Relaxed structures from a DFT study of the aqueous cleavage of the Si-F bond of Si(SiH3)3-F (a cluster model of silicon after a halogen's etch) by OH⁻; 1 further explicit water

They can include metastable forms and fragments. Learned potentials proposed many of the starting structures.

The reactants' complex (1 F, 12 H, 2 O and 4 Si atoms, charge -1, singlet), relaxed in B3LYP-D4 in a continuum of water:
19
pbc="F F F"
Si 1.241 1.289 0.791
Si -0.45 -0.319 0.487
Si 0.387 -2.283 -0.501
Si -1.488 -0.804 2.542
F -1.616 0.306 -0.512
O 0.854 0.848 -3.311
O -0.599 2.595 -2.165
H 2.087 1.446 -0.417
H 2.088 0.805 1.913
H 0.651 2.601 1.163
H -0.722 -3.227 -0.799
H 1.128 -1.986 -1.752
H 1.312 -2.913 0.478
H -0.467 -1.4 3.442
H -2.599 -1.774 2.355
H -2.026 0.433 3.168
H 1.425 0.427 -2.653
H -1.212 2.086 -1.615
H 0.005 1.869 -2.613

The products' complex (1 F, 12 H, 2 O and 4 Si atoms, charge -1, singlet), relaxed in B3LYP-D4 in a continuum of water:
19
pbc="F F F"
Si -2.049 0.34 -0.408
Si -0.048 -0.674 0.314
Si 1.609 -0.195 -1.293
Si -0.387 -2.999 0.32
F 0.651 2.188 2.3
O 0.388 -0.21 1.839
O 0.662 3.684 0.203
H -3.177 0.033 0.515
H -2.409 -0.169 -1.761
H -1.92 1.82 -0.494
H 1.179 -0.702 -2.626
H 2.908 -0.838 -0.95
H 1.847 1.27 -1.418
H -1.482 -3.383 1.253
H 0.843 -3.731 0.729
H -0.763 -3.449 -1.048
H 0.5 0.802 2.032
H 0.985 3.123 -0.517
H 0.663 3.089 1.009

An intermediate (1 F, 12 H, 2 O and 4 Si atoms, charge -1, singlet), relaxed in B3LYP-D4 in a continuum of water:
19
pbc="F F F"
Si 2.439 0.353 -0.663
Si 0.258 -0.477 -0.831
Si -1.321 1.208 -1.209
Si -0.329 -1.942 0.886
F 0.294 0.825 1.091
O 0.216 -1.519 -2.206
O -1.453 1.324 2.91
H 3.311 -0.098 -1.794
H 3.114 -0.103 0.584
H 2.477 1.841 -0.681
H -1.951 1.106 -2.563
H -0.722 2.569 -1.131
H -2.438 1.15 -0.227
H -1.582 -1.513 1.565
H 0.737 -2.037 1.92
H -0.57 -3.335 0.398
H 0.434 -1.108 -3.056
H -0.785 1.116 2.192
H -2.131 0.639 2.813
